Relaxed surfaces of SbSiH (P-3m1)

Miller indices refer to the conventional cell with roughly a = 4.0 Å, c = 9.5 Å. A slab's termination, or an adsorbate's site, needn't be the most stable one. Unless it was free, the lattice is the bulk crystal's, which may come from another functional.

A (0001) slab (4 H, 4 Sb and 4 Si atoms), relaxed in r2SCAN+D4:
12
Lattice="3.9883 0 0 -1.9942 3.454 0 0 0 30.6847" pbc="T T F"
Sb 0 2.303 7.144
Si 1.994 1.151 8.312
H 1.994 1.151 9.802
H 0 2.303 10.85
Si 0 2.303 12.341
Sb 1.994 1.151 13.508
Sb 0 2.303 17.177
Si 1.994 1.151 18.344
H 1.994 1.151 19.835
H 0 2.303 20.883
Si 0 2.303 22.373
Sb 1.994 1.151 23.54
